Relaxed structures from a DFT study of the gas-phase reaction Ru(cyclo[CHCHCHCHN])(EtCp) + Si(OH)(NH2)3 → Ru(OSi(NH2)3)(EtCp) + cyclo[CHCHCHCHNH]; second reactant: a molecular model of a silanol on nitride, surface modeled: silicon nitride

They can include metastable forms and fragments. Learned potentials proposed many of the starting structures.

A free molecule (4 C, 5 H and 1 N atoms, singlet), relaxed in ωB97X-D3(BJ):
10
pbc="F F F"
C -1.014 0.567 -0.289
H -1.934 1.086 -0.555
C -0.893 -0.604 0.521
H -1.703 -1.156 0.997
C 0.447 -0.915 0.594
H 0.969 -1.721 1.105
N 1.133 0.022 -0.138
H 2.13 0.041 -0.259
C 0.257 0.928 -0.68
H 0.61 1.752 -1.296

The reactants' complex (11 C, 20 H, 4 N, 1 O, 1 Ru and 1 Si atoms, singlet), relaxed in ωB97X-D3(BJ):
38
pbc="F F F"
Ru 1.299 -0.197 -1.3
C -0.581 2.882 -0.232
H -1.02 2.137 -0.911
H -0.082 3.656 -0.838
H -1.406 3.362 0.315
C 0.387 2.213 0.74
H 0.826 2.97 1.414
H -0.166 1.504 1.374
C 1.513 1.47 0.071
C 2.189 0.319 0.599
H 1.952 -0.165 1.545
C 3.216 -0.069 -0.319
H 3.903 -0.905 -0.2
C 3.181 0.841 -1.423
H 3.839 0.82 -2.291
C 2.137 1.791 -1.179
H 1.86 2.613 -1.837
C 0.763 -1.155 -3.193
H 1.311 -1.049 -4.127
C 0.937 -2.163 -2.196
H 1.645 -2.989 -2.211
C -0.03 -1.891 -1.186
H -0.268 -2.45 -0.281
N -0.779 -0.779 -1.519
C -0.299 -0.324 -2.731
H -0.753 0.534 -3.223
N -3.292 -0.283 3.084
H -4.123 0.173 2.743
H -3.428 -0.702 3.989
Si -2.151 -0.912 1.971
N -2.266 -2.529 1.362
H -2.971 -2.72 0.665
H -2.2 -3.295 2.016
N -0.676 -0.963 2.846
H -0.41 -0.202 3.45
H 0.12 -1.457 2.475
O -2.327 0.078 0.682
H -1.851 -0.168 -0.141
